Relaxed structures: P63/mmc Ti3Al(0001) on Cmmm BiTi8O7(010)

3 cells of Ti3Al(0001) on 4 of BiTi8O7(010), with [11-20] along [001]; the film is strained by +4.9% and +4.6% in the plane and −2.7% along its normal. The learned potential PET-MAD placed the film on the substrate, for up to three pairs of terminations. DFT then relaxed up to 6 Å on each side of the interface, with the rest of the substrate held and the rest of the film rigid, and the same atoms of each slab alone.

The interface (15 Al, 8 Bi, 56 O and 109 Ti atoms), relaxed in r2SCAN+rVV10:
188
Lattice="-6.0243 0 0 -3.0122 -15.595 0 0 0 40.32" pbc="T T F"
O -7.529 -13.182 7.112
O -4.517 -13.182 7.112
O -7.527 -10.203 7.112
O -4.515 -10.203 7.112
O -4.517 -5.384 7.112
O -1.504 -5.384 7.112
O -4.515 -2.406 7.112
O -1.502 -2.406 7.112
Ti -6.021 -14.108 7.924
Ti -3.009 -14.108 7.924
Ti -6.02 -9.275 7.925
Ti -3.008 -9.275 7.925
Ti -6.021 -6.31 7.924
Ti -3.009 -6.31 7.924
Ti -6.02 -1.478 7.925
Ti -3.008 -1.478 7.925
O -7.528 -15.59 8.02
O -4.516 -15.59 8.02
O -7.528 -7.792 8.02
O -4.516 -7.792 8.02
Ti -7.528 -11.691 8.324
Ti -4.516 -11.691 8.324
Ti -4.516 -3.894 8.324
Ti -1.504 -3.894 8.324
Ti -7.53 -15.59 10.007
Ti -4.518 -15.59 10.007
Ti -4.518 -7.793 10.007
Ti -1.505 -7.793 10.007
O -7.528 -11.69 10.357
O -4.516 -11.69 10.357
O -4.516 -3.892 10.357
O -1.504 -3.892 10.357
Ti -6.02 -13.116 10.469
Ti -3.008 -13.116 10.469
Ti -6.019 -10.265 10.47
Ti -3.007 -10.265 10.47
Ti -6.02 -5.318 10.469
Ti -3.008 -5.318 10.469
Ti -6.019 -2.468 10.47
Ti -3.007 -2.468 10.47
O -7.527 -14.176 11.371
O -4.514 -14.176 11.371
O -7.526 -9.207 11.373
O -4.514 -9.207 11.373
O -4.514 -6.378 11.371
O -1.502 -6.378 11.371
O -4.514 -1.409 11.373
O -1.501 -1.409 11.373
Ti -7.53 -14.226 13.377
Ti -4.518 -14.226 13.377
Bi -6.024 -11.696 13.377
Bi -3.012 -11.696 13.377
Ti -7.53 -9.167 13.377
Ti -4.518 -9.167 13.377
O -6.024 -7.797 13.377
O -3.012 -7.797 13.377
Ti -4.518 -6.428 13.377
Ti -1.506 -6.428 13.377
Bi -6.024 -3.899 13.377
Bi -3.012 -3.899 13.377
Ti -4.518 -1.369 13.377
Ti -1.506 -1.369 13.377
O -3.012 0 13.377
O 0 0 13.377
O -7.53 -14.221 15.387
O -4.518 -14.221 15.387
O -7.53 -9.172 15.387
O -4.518 -9.172 15.387
O -4.518 -6.423 15.387
O -1.506 -6.423 15.387
O -4.518 -1.374 15.387
O -1.506 -1.374 15.387
Ti -6.024 -13.13 16.245
Ti -3.012 -13.13 16.245
Ti -6.024 -10.263 16.245
Ti -3.012 -10.263 16.245
Ti -6.024 -5.332 16.245
Ti -3.012 -5.332 16.245
Ti -6.024 -2.465 16.245
Ti -3.012 -2.465 16.245
O -7.53 -11.696 16.345
O -4.518 -11.696 16.345
O -4.518 -3.899 16.345
O -1.506 -3.899 16.345
Ti -4.518 -7.797 16.805
Ti -1.506 -7.797 16.805
Ti -4.518 0 16.805
Ti -1.506 0 16.805
Ti -7.543 -11.701 18.34
Ti -4.532 -11.701 18.34
Ti -4.496 -3.901 18.328
Ti -1.501 -3.901 18.327
O -7.527 -15.588 18.814
O -4.515 -15.589 18.811
O -7.523 -7.807 18.811
O -4.513 -7.807 18.815
Ti -6.041 -14.15 18.901
Ti -3.03 -14.146 18.897
Ti -6.037 -9.248 18.891
Ti -3.025 -9.243 18.89
Ti -6.002 -6.366 18.875
Ti -2.988 -6.359 18.898
Ti -6.005 -1.436 18.878
Ti -2.989 -1.441 18.903
O -4.552 -13.083 19.748
O -7.561 -10.311 19.731
O -4.541 -10.315 19.744
O -4.514 -5.294 19.702
O -1.45 -5.291 19.704
O -4.516 -2.513 19.709
O -1.452 -2.515 19.706
O -7.563 -13.082 19.751
O -2.943 -3.907 21.527
Ti -7.626 -13.067 21.823
Ti -4.683 -13.023 21.823
O -6.171 -11.665 21.768
O -3.156 -11.738 21.777
Ti -7.706 -10.389 21.791
Ti -4.637 -10.345 21.799
Ti -4.421 -5.238 21.758
Ti -1.456 -5.212 21.759
O -5.931 -3.905 21.768
Ti -4.408 -2.581 21.754
Ti -1.456 -2.59 21.762
Bi -5.953 -0.071 21.803
Bi -5.961 -7.751 21.85
Bi -2.938 -7.754 21.854
Bi -2.933 -0.049 21.86
Ti -6.392 -11.721 23.962
Ti -3.377 -11.665 23.96
Ti -5.777 -3.939 23.963
Ti -7.035 -6.455 24.247
Ti -4.034 -6.473 24.229
Al -2.636 -3.899 24.152
Ti -3.966 -1.262 24.248
Ti -0.971 -1.308 24.245
Ti -5.437 -14.256 24.33
Al -8.419 -14.207 24.302
Al -5.187 -9.201 24.322
Ti -2.2 -9.2 24.274
Al -2.313 -10.859 26.438
Ti -6.765 -8.202 26.404
Ti -3.804 -8.182 26.439
Al -5.47 -5.564 26.416
Ti -2.461 -5.57 26.45
Ti -4.003 -3.051 26.429
Ti -1.023 -3.053 26.42
Ti -5.48 -0.349 26.427
Ti -6.985 -13.395 26.482
Ti -3.919 -13.389 26.478
Ti -5.328 -10.826 26.478
Al -2.45 -0.433 26.463
Al -8.434 -14.271 28.678
Ti -5.422 -14.315 28.677
Ti -6.956 -11.65 28.678
Ti -3.889 -11.653 28.677
Al -5.422 -9.072 28.678
Ti -2.41 -9.117 28.677
Ti -6.902 -6.455 28.677
Ti -3.944 -6.452 28.678
Ti -5.422 -3.919 28.677
Al -2.41 -3.874 28.678
Ti -3.889 -1.256 28.677
Ti -0.931 -1.254 28.678
Al -2.41 -10.812 30.882
Al -5.422 -5.614 30.882
Al -2.41 -0.415 30.882
Ti -6.954 -13.429 30.963
Ti -3.889 -13.429 30.959
Ti -5.42 -10.781 30.964
Ti -6.901 -8.23 30.959
Ti -3.942 -8.231 30.963
Ti -2.408 -5.583 30.964
Ti -3.889 -3.032 30.959
Ti -0.93 -3.032 30.963
Ti -5.42 -0.385 30.964
Ti -5.425 -14.411 33.097
Ti -7.05 -11.612 33.101
Ti -3.807 -11.619 33.093
Ti -2.413 -9.213 33.097
Ti -6.82 -6.42 33.093
Ti -4.038 -6.414 33.101
Ti -5.425 -4.014 33.097
Ti -3.807 -1.222 33.093
Ti -1.026 -1.215 33.101
Al -8.441 -14.276 33.213
Al -5.428 -9.078 33.213
Al -2.416 -3.88 33.213

The strained slab of P63/mmc Ti3Al(0001) alone (15 Al and 45 Ti atoms), relaxed in r2SCAN+rVV10:
60
Lattice="-6.0243 0 0 -3.0122 -15.595 0 0 0 22.4" pbc="T T F"
Al -8.405 -14.297 6.657
Al -5.392 -9.099 6.657
Al -2.38 -3.9 6.657
Ti -5.392 -14.443 6.838
Ti -7.024 -11.625 6.839
Ti -3.759 -11.625 6.841
Ti -2.38 -9.245 6.838
Ti -6.771 -6.427 6.841
Ti -4.012 -6.426 6.839
Ti -5.392 -4.047 6.838
Ti -3.759 -1.229 6.841
Ti -1 -1.228 6.839
Ti -6.921 -13.451 8.894
Ti -3.862 -13.451 8.894
Ti -5.391 -10.808 8.895
Ti -6.874 -8.253 8.894
Ti -3.909 -8.253 8.894
Ti -2.379 -5.61 8.895
Ti -3.862 -3.055 8.894
Ti -0.897 -3.054 8.894
Ti -5.391 -0.412 8.895
Al -2.379 -10.835 9.026
Al -5.391 -5.636 9.026
Al -2.379 -0.438 9.026
Al -8.403 -14.293 11.199
Ti -5.391 -14.337 11.198
Ti -6.925 -11.672 11.199
Ti -3.858 -11.675 11.198
Al -5.391 -9.094 11.199
Ti -2.379 -9.139 11.198
Ti -6.871 -6.477 11.198
Ti -3.913 -6.474 11.199
Ti -5.391 -3.941 11.198
Al -2.379 -3.896 11.199
Ti -3.858 -1.278 11.198
Ti -0.9 -1.276 11.199
Al -2.379 -10.834 13.403
Al -5.391 -5.635 13.403
Al -2.379 -0.437 13.403
Ti -6.923 -13.451 13.485
Ti -3.858 -13.451 13.48
Ti -5.389 -10.803 13.485
Ti -6.87 -8.252 13.48
Ti -3.911 -8.252 13.485
Ti -2.377 -5.605 13.485
Ti -3.858 -3.054 13.48
Ti -0.899 -3.054 13.485
Ti -5.389 -0.407 13.485
Ti -5.394 -14.433 15.618
Ti -7.019 -11.634 15.622
Ti -3.776 -11.641 15.614
Ti -2.382 -9.235 15.618
Ti -6.789 -6.442 15.614
Ti -4.007 -6.436 15.622
Ti -5.394 -4.036 15.618
Ti -3.776 -1.244 15.614
Ti -0.995 -1.237 15.622
Al -8.41 -14.298 15.734
Al -5.397 -9.1 15.734
Al -2.385 -3.902 15.734

The interface (15 Al, 8 Bi, 56 O and 109 Ti atoms), relaxed in r2SCAN+rVV10:
188
Lattice="-6.0243 0 0 -3.0122 -15.595 0 0 0 40.32" pbc="T T F"
Bi -6.021 -7.808 7.29
Bi -3.009 -7.808 7.29
Bi -6.021 -0.011 7.29
Bi -3.009 -0.011 7.29
O -6.027 -11.706 7.46
O -3.015 -11.706 7.46
O -6.027 -3.909 7.46
O -3.015 -3.909 7.46
Ti -7.531 -13.058 7.731
Ti -4.519 -13.058 7.731
Ti -7.535 -10.358 7.736
Ti -4.523 -10.358 7.736
Ti -4.519 -5.26 7.731
Ti -1.507 -5.26 7.731
Ti -4.523 -2.561 7.736
Ti -1.51 -2.561 7.736
O -7.529 -13.076 9.624
O -4.517 -13.076 9.624
O -7.532 -10.321 9.627
O -4.519 -10.321 9.627
O -4.517 -5.279 9.624
O -1.505 -5.279 9.624
O -4.519 -2.523 9.627
O -1.507 -2.523 9.627
Ti -6.026 -14.18 10.478
Ti -3.013 -14.18 10.478
Ti -6.025 -9.217 10.48
Ti -3.013 -9.217 10.48
Ti -6.026 -6.383 10.478
Ti -3.013 -6.383 10.478
Ti -6.025 -1.42 10.48
Ti -3.013 -1.42 10.48
O -4.52 -7.799 10.557
O -1.508 -7.799 10.557
O -4.52 -0.002 10.557
O -1.508 -0.002 10.557
Ti -7.531 -11.699 11.042
Ti -4.519 -11.699 11.042
Ti -4.519 -3.901 11.042
Ti -1.507 -3.901 11.042
Ti -4.518 -7.797 12.557
Ti -1.506 -7.797 12.557
Ti -4.518 0 12.557
Ti -1.506 0 12.557
O -7.53 -11.696 13.018
O -4.518 -11.696 13.018
O -4.518 -3.899 13.018
O -1.506 -3.899 13.018
Ti -6.024 -13.13 13.118
Ti -3.012 -13.13 13.118
Ti -6.024 -10.263 13.118
Ti -3.012 -10.263 13.118
Ti -6.024 -5.332 13.118
Ti -3.012 -5.332 13.118
Ti -6.024 -2.465 13.118
Ti -3.012 -2.465 13.118
O -7.53 -14.221 13.976
O -4.518 -14.221 13.976
O -7.53 -9.172 13.976
O -4.518 -9.172 13.976
O -4.518 -6.423 13.976
O -1.506 -6.423 13.976
O -4.518 -1.374 13.976
O -1.506 -1.374 13.976
Ti -7.53 -14.226 15.985
Ti -4.518 -14.226 15.985
Bi -6.024 -11.696 15.985
Bi -3.012 -11.696 15.985
Ti -7.53 -9.167 15.985
Ti -4.518 -9.167 15.985
O -6.024 -7.797 15.985
O -3.012 -7.797 15.985
Ti -4.518 -6.428 15.985
Ti -1.506 -6.428 15.985
Bi -6.024 -3.899 15.985
Bi -3.012 -3.899 15.985
Ti -4.518 -1.369 15.985
Ti -1.506 -1.369 15.985
O -3.012 0 15.985
O 0 0 15.985
O -7.533 -14.224 17.971
O -4.517 -14.234 17.99
O -7.532 -9.193 17.992
O -4.517 -9.199 17.989
O -4.518 -6.409 17.983
O -1.507 -6.41 17.982
O -4.519 -1.366 17.967
O -1.508 -1.344 17.986
Ti -6.026 -13.132 18.84
Ti -3.013 -13.133 18.845
Ti -6.028 -2.454 18.829
Ti -3.011 -2.454 18.829
Ti -6.025 -10.287 18.89
Ti -3.013 -10.286 18.895
Ti -6.025 -5.31 18.869
Ti -3.013 -5.311 18.869
O -1.508 -3.873 18.949
O -7.534 -11.714 18.973
O -4.517 -11.721 18.985
O -4.519 -3.879 18.956
Ti -4.522 -15.591 19.429
Ti -7.529 -7.797 19.381
Ti -4.52 -7.798 19.374
Ti -4.52 0 19.371
Ti -4.52 -3.831 20.944
Ti -1.509 -3.845 20.942
Ti -4.526 -11.778 20.982
Ti -7.526 -11.748 20.967
O -7.534 -15.584 21.365
O -7.528 -7.793 21.382
O -4.517 -7.791 21.374
Ti -6.053 -14.169 21.489
Ti -2.993 -14.172 21.487
Ti -6.012 -9.232 21.503
Ti -3.02 -9.229 21.508
Ti -6.02 -6.358 21.495
Ti -3.019 -6.357 21.499
Ti -6.015 -1.407 21.487
Ti -3.03 -1.409 21.486
O -4.524 -15.59 21.559
O -4.515 -10.395 22.328
O -7.531 -10.345 22.303
O -4.523 -5.212 22.269
O -1.507 -5.216 22.29
O -1.51 -2.515 22.449
O -7.54 -13.136 22.512
O -4.524 -2.479 22.478
O -4.52 -13.23 22.591
Ti -4.527 -15.441 23.822
Ti -6.071 -12.883 23.975
Ti -2.98 -12.882 23.979
Ti -6.057 -2.431 24.01
Ti -2.996 -2.431 24.009
Al -1.523 -5.251 24.122
Al -7.541 -15.532 24.165
Ti -7.544 -10.16 24.194
Al -4.529 -10.165 24.158
Ti -4.533 -5.354 24.178
Ti -6.001 -7.702 24.37
Ti -3.09 -7.697 24.378
Ti -2.966 -4.152 26.217
Ti -6.102 -4.15 26.219
Al -1.518 -1.527 26.213
Ti -6.049 -14.552 26.251
Ti -3.009 -14.552 26.253
Al -7.541 -12.019 26.269
Ti -4.528 -11.957 26.261
Ti -4.529 -1.584 26.29
Ti -5.981 -9.399 26.371
Ti -3.074 -9.395 26.372
Al -4.538 -6.773 26.443
Ti -1.523 -6.737 26.363
Ti -4.533 -15.479 28.548
Al -7.545 -15.434 28.549
Ti -6.067 -12.814 28.549
Ti -3 -12.817 28.548
Ti -7.545 -10.281 28.548
Al -4.533 -10.236 28.549
Ti -6.013 -7.618 28.548
Ti -3.055 -7.616 28.549
Ti -4.533 -5.082 28.548
Al -1.521 -5.038 28.549
Ti -6.067 -2.417 28.549
Ti -3 -2.42 28.548
Ti -6.065 -14.592 30.835
Ti -3 -14.592 30.83
Al -7.545 -11.976 30.753
Ti -4.531 -11.945 30.835
Ti -6.012 -9.394 30.83
Ti -3.053 -9.394 30.835
Al -4.533 -6.777 30.753
Ti -1.519 -6.747 30.835
Ti -6.065 -4.196 30.835
Ti -3 -4.196 30.83
Al -1.521 -1.579 30.753
Ti -4.531 -1.548 30.835
Ti -4.536 -15.575 32.968
Ti -6.161 -12.775 32.972
Ti -2.918 -12.782 32.964
Ti -7.548 -10.376 32.968
Ti -5.931 -7.584 32.964
Ti -3.149 -7.577 32.972
Ti -4.536 -5.178 32.968
Ti -6.161 -2.379 32.972
Ti -2.918 -2.385 32.964
Al -7.552 -15.44 33.084
Al -4.54 -10.242 33.084
Al -1.527 -5.043 33.084
